Relaxed structures from a DFT study of atomic O adsorbed on Rh(211) precovered with 1.7 hfac per nm²

They can include metastable forms and reference structures, such as a clean host or a free molecule. Learned potentials proposed many of the starting structures, and made any amorphous part.

A slab (C15F18H3O6Rh120), relaxed in rev-vdW-DF2 with the first 60 atoms held:
162
Lattice="13.4753 0 0 -2.6951 13.2031 0 0 0 27.5" pbc="T T F"
Rh 6.738 0 6
Rh -0.27 1.32 6
Rh 6.199 2.641 6
Rh -0.808 3.961 6
Rh 5.66 5.281 6
Rh -1.347 6.601 6
Rh 5.121 7.922 6
Rh -1.887 9.242 6
Rh 4.582 10.562 6
Rh -2.426 11.883 6
Rh 2.156 0.44 6.778
Rh 8.624 1.76 6.778
Rh 1.617 3.081 6.778
Rh 8.085 4.401 6.778
Rh 1.078 5.721 6.778
Rh 7.546 7.042 6.778
Rh 0.539 8.362 6.778
Rh 7.007 9.682 6.778
Rh 0 11.002 6.778
Rh 6.468 12.323 6.778
Rh 11.05 0.88 7.556
Rh 4.043 2.2 7.556
Rh 10.511 3.521 7.556
Rh 3.504 4.841 7.556
Rh 9.972 6.161 7.556
Rh 2.965 7.482 7.556
Rh 9.433 8.802 7.556
Rh 2.426 10.122 7.556
Rh 8.894 11.443 7.556
Rh 1.887 12.763 7.556
Rh 0 0 8.334
Rh 6.468 1.32 8.334
Rh -0.539 2.641 8.334
Rh 5.929 3.961 8.334
Rh -1.078 5.281 8.334
Rh 5.39 6.601 8.334
Rh -1.617 7.922 8.334
Rh 4.851 9.242 8.334
Rh -2.156 10.562 8.334
Rh 4.312 11.883 8.334
Rh 8.894 0.44 9.112
Rh 1.887 1.76 9.112
Rh 8.355 3.081 9.112
Rh 1.347 4.401 9.112
Rh 7.816 5.721 9.112
Rh 0.808 7.042 9.112
Rh 7.277 8.362 9.112
Rh 0.27 9.682 9.112
Rh 6.738 11.002 9.112
Rh -0.269 12.323 9.112
Rh 4.312 0.88 9.89
Rh 10.78 2.2 9.89
Rh 3.773 3.521 9.89
Rh 10.241 4.841 9.89
Rh 3.234 6.161 9.89
Rh 9.702 7.482 9.89
Rh 2.695 8.802 9.89
Rh 9.163 10.122 9.89
Rh 2.156 11.443 9.89
Rh 8.624 12.763 9.89
Rh 12.106 6.596 10.647
Rh 5.099 7.918 10.648
Rh 11.566 9.233 10.649
Rh 4.564 10.559 10.647
Rh 11.031 11.882 10.647
Rh 13.19 1.318 10.655
Rh 6.18 2.641 10.653
Rh 12.645 3.954 10.656
Rh 5.634 5.278 10.653
Rh 4.013 13.198 10.655
Rh 2.143 0.447 11.408
Rh 8.598 1.748 11.4
Rh 1.601 3.064 11.431
Rh 8.073 4.39 11.389
Rh 1.054 5.712 11.398
Rh 7.517 7.038 11.397
Rh 0.514 8.354 11.396
Rh 6.987 9.681 11.391
Rh -0.027 11.002 11.401
Rh 6.437 12.319 11.401
Rh 11.056 0.868 12.217
Rh 4.06 2.215 12.185
Rh 10.524 3.482 12.221
Rh 3.498 4.858 12.241
Rh 9.972 6.156 12.182
Rh 2.959 7.493 12.197
Rh 9.433 8.821 12.204
Rh 2.424 10.12 12.177
Rh 8.896 11.448 12.178
Rh 1.887 12.759 12.234
Rh 6.444 1.319 13.012
Rh -0.521 2.632 13.021
Rh 5.95 3.97 13.012
Rh 12.387 5.283 13.025
Rh 5.403 6.606 13.018
Rh -1.609 7.921 13.033
Rh 4.872 9.241 13.002
Rh 11.306 10.56 13.006
Rh 4.313 11.879 13.034
Rh -2.677 13.199 13.01
Rh 8.854 0.443 13.692
Rh 1.891 1.759 13.749
Rh 8.339 3.079 13.692
Rh 1.306 4.423 13.688
Rh 7.805 5.716 13.689
Rh 0.785 7.036 13.685
Rh 7.284 8.363 13.693
Rh 0.231 9.677 13.682
Rh 6.711 10.988 13.684
Rh -0.271 12.295 13.68
Rh 10.182 4.84 14.415
Rh 9.664 7.446 14.415
Rh 4.274 0.861 14.512
Rh 10.752 2.193 14.468
Rh 3.745 3.624 14.5
Rh 3.197 6.2 14.466
Rh 2.697 8.816 14.463
Rh 9.112 10.107 14.474
Rh 2.128 11.416 14.466
Rh 8.576 12.73 14.483
O 2.632 1.487 15.835
O 5.623 1.359 16.033
C 2.906 2.746 16.244
F 0.577 3.362 16.322
O 3.796 6.598 16.433
C 3.651 9.019 16.353
C 2.265 9.526 16.42
H 4.37 9.842 16.434
O 9.358 10.691 16.371
O 2.093 10.843 16.396
C 9.293 12.017 16.372
F -1.799 12.127 16.378
O 10.666 1.893 16.54
C 7.981 12.674 16.513
C 5.425 2.498 16.553
C 4.22 3.242 16.611
F 13.281 0.79 16.744
F 7.802 2.638 16.744
C 4.176 7.747 16.778
F -0.063 9.21 16.78
H 7.202 11.951 16.788
F 6.542 7.551 16.916
C 10.566 12.656 16.935
C 1.736 3.367 17.027
C 10.454 0.794 17.087
F 1.216 7.468 17.112
H 4.249 4.18 17.168
F 6.67 4.459 17.155
C 1.158 8.816 17.209
C 6.651 3.112 17.263
F 1.981 4.644 17.387
C 5.435 7.758 17.677
F 1.526 2.654 18.157
F 5.592 8.935 18.318
F 10.637 12.433 18.269
F 8.583 0.278 18.449
C 9.826 0.826 18.501
F 1.254 9.133 18.521
F 6.622 2.8 18.578
F 5.371 6.779 18.595
F 9.729 2.067 18.984
F 10.566 0.084 19.354

A slab (C15F18H3O6Rh120), relaxed in rev-vdW-DF2 with the first 60 atoms held:
162
Lattice="13.4753 0 0 -2.6951 13.2031 0 0 0 27.5" pbc="T T F"
Rh 6.738 0 6
Rh -0.27 1.32 6
Rh 6.199 2.641 6
Rh -0.808 3.961 6
Rh 5.66 5.281 6
Rh -1.347 6.601 6
Rh 5.121 7.922 6
Rh -1.887 9.242 6
Rh 4.582 10.562 6
Rh -2.426 11.883 6
Rh 2.156 0.44 6.778
Rh 8.624 1.76 6.778
Rh 1.617 3.081 6.778
Rh 8.085 4.401 6.778
Rh 1.078 5.721 6.778
Rh 7.546 7.042 6.778
Rh 0.539 8.362 6.778
Rh 7.007 9.682 6.778
Rh 0 11.002 6.778
Rh 6.468 12.323 6.778
Rh 11.05 0.88 7.556
Rh 4.043 2.2 7.556
Rh 10.511 3.521 7.556
Rh 3.504 4.841 7.556
Rh 9.972 6.161 7.556
Rh 2.965 7.482 7.556
Rh 9.433 8.802 7.556
Rh 2.426 10.122 7.556
Rh 8.894 11.443 7.556
Rh 1.887 12.763 7.556
Rh 0 0 8.334
Rh 6.468 1.32 8.334
Rh -0.539 2.641 8.334
Rh 5.929 3.961 8.334
Rh -1.078 5.281 8.334
Rh 5.39 6.601 8.334
Rh -1.617 7.922 8.334
Rh 4.851 9.242 8.334
Rh -2.156 10.562 8.334
Rh 4.312 11.883 8.334
Rh 8.894 0.44 9.112
Rh 1.887 1.76 9.112
Rh 8.355 3.081 9.112
Rh 1.347 4.401 9.112
Rh 7.816 5.721 9.112
Rh 0.808 7.042 9.112
Rh 7.277 8.362 9.112
Rh 0.27 9.682 9.112
Rh 6.738 11.002 9.112
Rh -0.269 12.323 9.112
Rh 4.312 0.88 9.89
Rh 10.78 2.2 9.89
Rh 3.773 3.521 9.89
Rh 10.241 4.841 9.89
Rh 3.234 6.161 9.89
Rh 9.702 7.482 9.89
Rh 2.695 8.802 9.89
Rh 9.163 10.122 9.89
Rh 2.156 11.443 9.89
Rh 8.624 12.763 9.89
Rh 6.179 2.639 10.649
Rh 5.104 7.919 10.646
Rh 11.563 9.235 10.646
Rh 11.029 11.882 10.646
Rh 13.185 1.321 10.654
Rh 12.638 3.956 10.663
Rh 5.641 5.274 10.653
Rh 12.107 6.593 10.653
Rh 4.564 10.56 10.652
Rh 4.017 13.2 10.653
Rh 2.138 0.434 11.387
Rh 8.597 1.757 11.401
Rh 1.59 3.082 11.398
Rh 8.062 4.401 11.424
Rh 1.053 5.717 11.392
Rh 7.52 7.032 11.415
Rh 0.51 8.356 11.4
Rh 6.994 9.676 11.387
Rh -0.03 10.993 11.4
Rh 6.444 12.322 11.395
Rh 11.053 0.883 12.218
Rh 4.043 2.199 12.183
Rh 3.504 4.867 12.212
Rh 9.97 6.145 12.196
Rh 2.965 7.49 12.178
Rh 9.44 8.804 12.22
Rh 2.431 10.116 12.206
Rh 8.896 11.444 12.178
Rh 1.888 12.731 12.214
Rh 10.514 3.505 12.251
Rh 0.016 0.011 13.006
Rh 6.452 1.314 13.023
Rh -0.526 2.646 13.033
Rh 5.929 3.962 13.021
Rh -1.07 5.275 13.032
Rh 5.385 6.611 13.005
Rh -1.607 7.921 13.014
Rh 4.867 9.241 13.011
Rh 11.314 10.57 13.005
Rh 4.322 11.875 13.028
Rh 8.848 0.434 13.691
Rh 1.875 1.761 13.688
Rh 8.321 3.041 13.688
Rh 1.358 4.411 13.703
Rh 7.788 5.736 13.744
Rh 0.779 7.024 13.683
Rh 7.29 8.389 13.689
Rh 0.229 9.693 13.689
Rh 6.707 10.992 13.679
Rh -0.284 12.328 13.691
Rh 4.253 0.887 14.418
Rh 3.735 3.49 14.422
Rh 9.711 7.483 14.444
Rh 10.736 2.167 14.477
Rh 10.176 4.822 14.517
Rh 3.201 6.16 14.489
Rh 2.64 8.777 14.458
Rh 9.123 10.134 14.465
Rh 2.128 11.446 14.464
Rh 8.59 12.736 14.464
O 7.275 5.58 15.803
O 3.608 6.879 16.322
C 3.409 8.193 16.336
O 9.624 10.796 16.288
C 9.433 12.108 16.314
C 10.305 5.85 16.447
O 9.901 7.106 16.392
F -1.67 12.371 16.401
C 9.405 4.703 16.548
C 7.97 4.823 16.52
F 5.778 8.437 16.501
C 2.025 8.678 16.515
O 1.906 11.104 16.509
C 8.059 12.614 16.513
F -0.169 0.986 16.64
O 10.608 1.821 16.555
F -0.888 6.547 16.58
F 4.603 10.274 16.647
H 1.345 7.862 16.786
H 7.375 11.809 16.814
C 4.607 8.95 16.934
C 10.644 12.859 16.889
F 12.175 4.441 17.019
C 1.578 9.975 16.956
C 10.42 0.7 17.078
F 7.387 2.591 17.084
H 9.795 3.843 17.098
C 11.681 5.697 17.12
F 5.856 4.121 17.394
C 7.172 3.884 17.459
F -0.701 9.59 17.459
C 0.468 9.973 18.035
F 10.674 12.701 18.235
F 8.467 0.147 18.305
F 4.585 8.831 18.285
F 11.585 5.993 18.437
C 9.708 0.676 18.45
F 0.301 11.184 18.577
F 7.573 4.019 18.739
F 9.596 1.903 18.977
F 0.75 9.093 19.022
F 7.694 13.1 19.317

A slab (C15F18H3O6Rh120), relaxed in rev-vdW-DF2 with the first 60 atoms held:
162
Lattice="13.4753 0 0 -2.6951 13.2031 0 0 0 27.5" pbc="T T F"
Rh 6.738 0 6
Rh -0.27 1.32 6
Rh 6.199 2.641 6
Rh -0.808 3.961 6
Rh 5.66 5.281 6
Rh -1.347 6.601 6
Rh 5.121 7.922 6
Rh -1.887 9.242 6
Rh 4.582 10.562 6
Rh -2.426 11.883 6
Rh 2.156 0.44 6.778
Rh 8.624 1.76 6.778
Rh 1.617 3.081 6.778
Rh 8.085 4.401 6.778
Rh 1.078 5.721 6.778
Rh 7.546 7.042 6.778
Rh 0.539 8.362 6.778
Rh 7.007 9.682 6.778
Rh 0 11.002 6.778
Rh 6.468 12.323 6.778
Rh 11.05 0.88 7.556
Rh 4.043 2.2 7.556
Rh 10.511 3.521 7.556
Rh 3.504 4.841 7.556
Rh 9.972 6.161 7.556
Rh 2.965 7.482 7.556
Rh 9.433 8.802 7.556
Rh 2.426 10.122 7.556
Rh 8.894 11.443 7.556
Rh 1.887 12.763 7.556
Rh 0 0 8.334
Rh 6.468 1.32 8.334
Rh -0.539 2.641 8.334
Rh 5.929 3.961 8.334
Rh -1.078 5.281 8.334
Rh 5.39 6.601 8.334
Rh -1.617 7.922 8.334
Rh 4.851 9.242 8.334
Rh -2.156 10.562 8.334
Rh 4.312 11.883 8.334
Rh 8.894 0.44 9.112
Rh 1.887 1.76 9.112
Rh 8.355 3.081 9.112
Rh 1.347 4.401 9.112
Rh 7.816 5.721 9.112
Rh 0.808 7.042 9.112
Rh 7.277 8.362 9.112
Rh 0.27 9.682 9.112
Rh 6.738 11.002 9.112
Rh -0.269 12.323 9.112
Rh 4.312 0.88 9.89
Rh 10.78 2.2 9.89
Rh 3.773 3.521 9.89
Rh 10.241 4.841 9.89
Rh 3.234 6.161 9.89
Rh 9.702 7.482 9.89
Rh 2.695 8.802 9.89
Rh 9.163 10.122 9.89
Rh 2.156 11.443 9.89
Rh 8.624 12.763 9.89
Rh 6.175 2.638 10.644
Rh 5.637 5.279 10.644
Rh 12.108 6.596 10.648
Rh 5.098 7.919 10.644
Rh 11.033 11.883 10.648
Rh 13.19 1.322 10.657
Rh 12.641 3.957 10.659
Rh 11.567 9.233 10.654
Rh 4.561 10.559 10.651
Rh 4.013 13.195 10.652
Rh 2.142 0.44 11.394
Rh 8.587 1.756 11.416
Rh 1.593 3.081 11.405
Rh 8.064 4.384 11.407
Rh 1.051 5.711 11.4
Rh 7.518 7.043 11.391
Rh 0.516 8.355 11.399
Rh 6.985 9.681 11.382
Rh -0.029 10.996 11.404
Rh 6.443 12.321 11.396
Rh 11.056 0.879 12.205
Rh 4.041 2.211 12.199
Rh 10.497 3.485 12.231
Rh 3.506 4.845 12.233
Rh 9.978 6.154 12.179
Rh 2.963 7.477 12.182
Rh 9.432 8.825 12.205
Rh 2.428 10.118 12.206
Rh 8.899 11.452 12.176
Rh 1.882 12.741 12.234
Rh 0.009 0.006 13.018
Rh 6.446 1.309 12.986
Rh -0.523 2.641 13.041
Rh 5.933 3.984 12.973
Rh 12.396 5.27 13.034
Rh 5.396 6.614 13.01
Rh -1.607 7.92 13.036
Rh 4.858 9.236 13.007
Rh 11.306 10.57 13.018
Rh 4.324 11.872 13.026
Rh 8.851 0.44 13.679
Rh 1.869 1.766 13.695
Rh 1.366 4.403 13.712
Rh 7.809 5.74 13.671
Rh 0.775 7.012 13.685
Rh 7.284 8.371 13.689
Rh 0.222 9.687 13.686
Rh 6.703 10.977 13.673
Rh -0.28 12.331 13.695
Rh 8.304 3.082 13.771
Rh 10.191 4.857 14.42
Rh 9.668 7.46 14.411
Rh 4.249 0.859 14.463
Rh 10.75 2.194 14.469
Rh 3.861 3.535 14.545
Rh 3.207 6.17 14.484
Rh 2.631 8.772 14.457
Rh 9.118 10.115 14.485
Rh 2.133 11.422 14.46
Rh 8.547 12.725 14.459
O 7.197 2.791 15.692
C 6.52 3.685 16.239
O 4.72 1.336 16.33
O 3.636 6.898 16.323
C 3.41 8.211 16.336
C 5.077 3.758 16.357
O 9.386 10.787 16.359
C 9.193 12.101 16.374
O 10.382 1.828 16.487
C 4.25 2.567 16.464
F 5.772 8.55 16.465
C 2.018 8.67 16.514
O 1.865 11.095 16.496
F -1.928 12.42 16.512
C 7.808 12.602 16.472
F 6.94 6.033 16.63
F 4.526 10.325 16.705
H 7.103 11.789 16.688
F 12.985 0.983 16.819
H 1.352 7.843 16.787
C 10.035 0.695 16.905
H 4.71 4.639 16.892
C 4.588 8.993 16.939
C 1.547 9.964 16.943
F 8.61 4.651 16.953
C 7.272 4.785 17.047
C 10.368 12.852 17.009
F 2.105 1.74 17.089
F 7.767 0.169 17.354
C 3.041 2.653 17.409
F 2.458 3.878 17.395
F -0.72 9.493 17.428
C 8.884 0.671 17.941
C 0.423 9.954 18.007
F 4.598 8.819 18.284
F 10.383 12.629 18.346
F 8.607 1.892 18.411
F 6.941 4.69 18.353
F 0.191 11.172 18.499
F 3.439 2.408 18.68
F 0.729 9.121 19.028
F 6.502 13.071 18.983

A slab (C15F18H3O6Rh120), relaxed in rev-vdW-DF2 with the first 60 atoms held:
162
Lattice="13.4753 0 0 -2.6951 13.2031 0 0 0 27.5" pbc="T T F"
Rh 6.738 0 6
Rh -0.27 1.32 6
Rh 6.199 2.641 6
Rh -0.808 3.961 6
Rh 5.66 5.281 6
Rh -1.347 6.601 6
Rh 5.121 7.922 6
Rh -1.887 9.242 6
Rh 4.582 10.562 6
Rh -2.426 11.883 6
Rh 2.156 0.44 6.778
Rh 8.624 1.76 6.778
Rh 1.617 3.081 6.778
Rh 8.085 4.401 6.778
Rh 1.078 5.721 6.778
Rh 7.546 7.042 6.778
Rh 0.539 8.362 6.778
Rh 7.007 9.682 6.778
Rh 0 11.002 6.778
Rh 6.468 12.323 6.778
Rh 11.05 0.88 7.556
Rh 4.043 2.2 7.556
Rh 10.511 3.521 7.556
Rh 3.504 4.841 7.556
Rh 9.972 6.161 7.556
Rh 2.965 7.482 7.556
Rh 9.433 8.802 7.556
Rh 2.426 10.122 7.556
Rh 8.894 11.443 7.556
Rh 1.887 12.763 7.556
Rh 0 0 8.334
Rh 6.468 1.32 8.334
Rh -0.539 2.641 8.334
Rh 5.929 3.961 8.334
Rh -1.078 5.281 8.334
Rh 5.39 6.601 8.334
Rh -1.617 7.922 8.334
Rh 4.851 9.242 8.334
Rh -2.156 10.562 8.334
Rh 4.312 11.883 8.334
Rh 8.894 0.44 9.112
Rh 1.887 1.76 9.112
Rh 8.355 3.081 9.112
Rh 1.347 4.401 9.112
Rh 7.816 5.721 9.112
Rh 0.808 7.042 9.112
Rh 7.277 8.362 9.112
Rh 0.27 9.682 9.112
Rh 6.738 11.002 9.112
Rh -0.269 12.323 9.112
Rh 4.312 0.88 9.89
Rh 10.78 2.2 9.89
Rh 3.773 3.521 9.89
Rh 10.241 4.841 9.89
Rh 3.234 6.161 9.89
Rh 9.702 7.482 9.89
Rh 2.695 8.802 9.89
Rh 9.163 10.122 9.89
Rh 2.156 11.443 9.89
Rh 8.624 12.763 9.89
Rh 12.106 6.597 10.648
Rh 5.1 7.918 10.648
Rh 11.031 11.882 10.648
Rh 13.191 1.32 10.655
Rh 6.18 2.639 10.653
Rh 12.644 3.955 10.657
Rh 5.636 5.276 10.653
Rh 11.566 9.233 10.65
Rh 4.562 10.559 10.651
Rh 4.013 13.196 10.656
Rh 2.14 0.447 11.407
Rh 8.597 1.746 11.399
Rh 1.601 3.066 11.431
Rh 8.074 4.389 11.389
Rh 1.053 5.712 11.394
Rh 7.515 7.038 11.398
Rh 0.516 8.359 11.395
Rh 6.987 9.68 11.387
Rh -0.027 11.003 11.401
Rh 6.442 12.319 11.396
Rh 11.056 0.868 12.216
Rh 4.059 2.211 12.183
Rh 10.522 3.48 12.22
Rh 3.506 4.85 12.233
Rh 9.971 6.155 12.183
Rh 2.966 7.488 12.179
Rh 9.43 8.82 12.204
Rh 2.43 10.122 12.203
Rh 8.895 11.448 12.178
Rh 1.884 12.753 12.238
Rh 0.013 0 13.008
Rh 6.443 1.315 13.014
Rh -0.52 2.635 13.021
Rh 5.952 3.966 13.013
Rh 12.389 5.281 13.025
Rh 5.397 6.602 13.019
Rh -1.613 7.922 13.033
Rh 4.865 9.239 13.01
Rh 11.302 10.561 13.005
Rh 4.33 11.877 13.031
Rh 8.856 0.445 13.69
Rh 8.338 3.077 13.692
Rh 1.323 4.436 13.687
Rh 7.805 5.714 13.689
Rh 0.769 7.031 13.678
Rh 7.282 8.362 13.692
Rh 0.222 9.689 13.685
Rh 6.71 10.986 13.68
Rh -0.283 12.301 13.681
Rh 1.889 1.756 13.751
Rh 10.183 4.838 14.415
Rh 9.662 7.445 14.415
Rh 4.275 0.861 14.513
Rh 10.75 2.193 14.469
Rh 3.749 3.617 14.498
Rh 3.187 6.2 14.473
Rh 2.635 8.791 14.455
Rh 9.113 10.106 14.473
Rh 2.135 11.426 14.454
Rh 8.575 12.73 14.482
O 2.608 1.498 15.836
O 5.596 1.357 16.06
C 2.887 2.758 16.238
F 0.555 3.367 16.31
O 3.656 6.91 16.309
C 3.446 8.222 16.322
O 9.355 10.692 16.37
C 9.28 12.018 16.375
F -1.813 12.158 16.373
O 10.642 1.886 16.539
F 5.814 8.475 16.496
C 2.061 8.699 16.52
O 1.94 11.122 16.506
C 7.964 12.667 16.507
C 5.401 2.502 16.569
C 4.199 3.25 16.616
F 4.635 10.311 16.617
F 7.778 2.676 16.737
F 13.249 0.797 16.796
H 1.39 7.881 16.808
H 7.183 11.94 16.771
C 4.639 8.989 16.916
C 10.547 12.659 16.95
C 1.717 3.396 17.008
C 1.629 9.998 16.973
C 10.428 0.785 17.082
H 4.227 4.189 17.171
F 6.621 4.463 17.224
C 6.625 3.114 17.285
F 1.959 4.687 17.329
F -0.58 9.473 17.65
C 0.584 10.003 18.114
F 1.515 2.718 18.16
F 4.611 8.885 18.269
F 10.63 12.399 18.276
F 8.55 0.271 18.432
C 9.794 0.813 18.493
F 6.615 2.755 18.588
F 0.34 11.236 18.564
F 9.702 2.052 18.983
F 1 9.236 19.148
F 10.528 0.063 19.345

A slab (C15F18H3O7Rh120), relaxed in rev-vdW-DF2 with the first 60 atoms held:
163
Lattice="13.4753 0 0 -2.6951 13.2031 0 0 0 27.5" pbc="T T F"
Rh 6.738 0 6
Rh -0.27 1.32 6
Rh 6.199 2.641 6
Rh -0.808 3.961 6
Rh 5.66 5.281 6
Rh -1.347 6.601 6
Rh 5.121 7.922 6
Rh -1.887 9.242 6
Rh 4.582 10.562 6
Rh -2.426 11.883 6
Rh 2.156 0.44 6.778
Rh 8.624 1.76 6.778
Rh 1.617 3.081 6.778
Rh 8.085 4.401 6.778
Rh 1.078 5.721 6.778
Rh 7.546 7.042 6.778
Rh 0.539 8.362 6.778
Rh 7.007 9.682 6.778
Rh 0 11.002 6.778
Rh 6.468 12.323 6.778
Rh 11.05 0.88 7.556
Rh 4.043 2.2 7.556
Rh 10.511 3.521 7.556
Rh 3.504 4.841 7.556
Rh 9.972 6.161 7.556
Rh 2.965 7.482 7.556
Rh 9.433 8.802 7.556
Rh 2.426 10.122 7.556
Rh 8.894 11.443 7.556
Rh 1.887 12.763 7.556
Rh 0 0 8.334
Rh 6.468 1.32 8.334
Rh -0.539 2.641 8.334
Rh 5.929 3.961 8.334
Rh -1.078 5.281 8.334
Rh 5.39 6.601 8.334
Rh -1.617 7.922 8.334
Rh 4.851 9.242 8.334
Rh -2.156 10.562 8.334
Rh 4.312 11.883 8.334
Rh 8.894 0.44 9.112
Rh 1.887 1.76 9.112
Rh 8.355 3.081 9.112
Rh 1.347 4.401 9.112
Rh 7.816 5.721 9.112
Rh 0.808 7.042 9.112
Rh 7.277 8.362 9.112
Rh 0.27 9.682 9.112
Rh 6.738 11.002 9.112
Rh -0.269 12.323 9.112
Rh 4.312 0.88 9.89
Rh 10.78 2.2 9.89
Rh 3.773 3.521 9.89
Rh 10.241 4.841 9.89
Rh 3.234 6.161 9.89
Rh 9.702 7.482 9.89
Rh 2.695 8.802 9.89
Rh 9.163 10.122 9.89
Rh 2.156 11.443 9.89
Rh 8.624 12.763 9.89
Rh 13.187 1.317 10.646
Rh 6.172 2.634 10.643
Rh 5.64 5.282 10.647
Rh 11.579 9.242 10.648
Rh 4.022 13.195 10.648
Rh 12.648 3.958 10.652
Rh 12.102 6.598 10.655
Rh 5.104 7.924 10.655
Rh 4.554 10.557 10.665
Rh 11.03 11.875 10.655
Rh 2.128 0.43 11.415
Rh 8.596 1.755 11.397
Rh 1.603 3.074 11.387
Rh 8.058 4.395 11.396
Rh 1.054 5.721 11.396
Rh 7.531 7.045 11.409
Rh 0.516 8.359 11.402
Rh 6.986 9.674 11.421
Rh -0.023 11.005 11.425
Rh 6.447 12.317 11.387
Rh 11.051 0.888 12.18
Rh 4.049 2.203 12.22
Rh 10.516 3.514 12.206
Rh 3.509 4.845 12.178
Rh 9.965 6.142 12.221
Rh 2.967 7.484 12.219
Rh 9.449 8.804 12.158
Rh 8.892 11.452 12.22
Rh 1.884 12.746 12.197
Rh 2.431 10.105 12.253
Rh 13.469 0.006 13.004
Rh 6.478 1.32 13.01
Rh -0.522 2.64 13.01
Rh 5.918 3.959 13
Rh -1.069 5.274 13.027
Rh 5.412 6.612 13.011
Rh 11.838 7.912 13.028
Rh 4.868 9.249 13.038
Rh 11.313 10.559 13.026
Rh 4.312 11.885 13.026
Rh 8.864 0.433 13.681
Rh 1.9 1.787 13.688
Rh 8.318 3.081 13.688
Rh 1.317 4.39 13.678
Rh 7.794 5.683 13.681
Rh 0.763 7.037 13.69
Rh 0.237 9.643 13.687
Rh 6.722 11.051 13.692
Rh -0.298 12.336 13.746
Rh 7.224 8.357 13.764
Rh 4.322 0.882 14.443
Rh 10.73 2.177 14.459
Rh 3.731 3.533 14.465
Rh 10.221 4.843 14.465
Rh 3.203 6.136 14.465
Rh 9.699 7.434 14.469
Rh 2.654 8.77 14.48
Rh 9.145 10.162 14.475
Rh 2.091 11.423 14.519
Rh 8.602 12.765 14.486
O 8.416 8.589 15.394
O -0.811 12.175 15.802
O 11.71 0.278 16.322
C 11.508 1.591 16.335
O 4.244 4.197 16.284
C 4.052 5.509 16.313
O 4.512 0.507 16.392
F 6.423 5.789 16.379
C 2.222 12.453 16.448
F 0.401 1.839 16.499
C 10.122 2.071 16.517
O 10.005 4.497 16.515
C 2.677 6.011 16.515
C 1.323 11.306 16.549
C -0.114 11.431 16.529
F 12.7 3.675 16.638
O 2.521 8.421 16.557
F 4.503 13.151 16.578
F 5.215 7.593 16.655
H 9.445 1.252 16.785
H 1.995 5.205 16.816
C 12.705 2.352 16.93
C 5.263 6.262 16.886
C 9.668 3.367 16.952
F 4.092 11.045 17.016
C 2.337 7.299 17.078
F -0.722 9.212 17.107
H 1.712 10.448 17.102
C 3.598 12.301 17.119
F 7.374 3.004 17.396
F 11.255 10.767 17.448
C -0.91 10.508 17.487
C 8.533 3.363 18.007
F 5.307 6.084 18.228
F 12.683 2.24 18.281
F 0.379 6.744 18.294
C 1.62 7.271 18.448
F 3.505 12.596 18.436
F 8.369 4.567 18.562
F -0.478 10.637 18.758
F 8.78 2.463 18.985
F 1.506 8.496 18.978
F 2.297 6.489 19.315
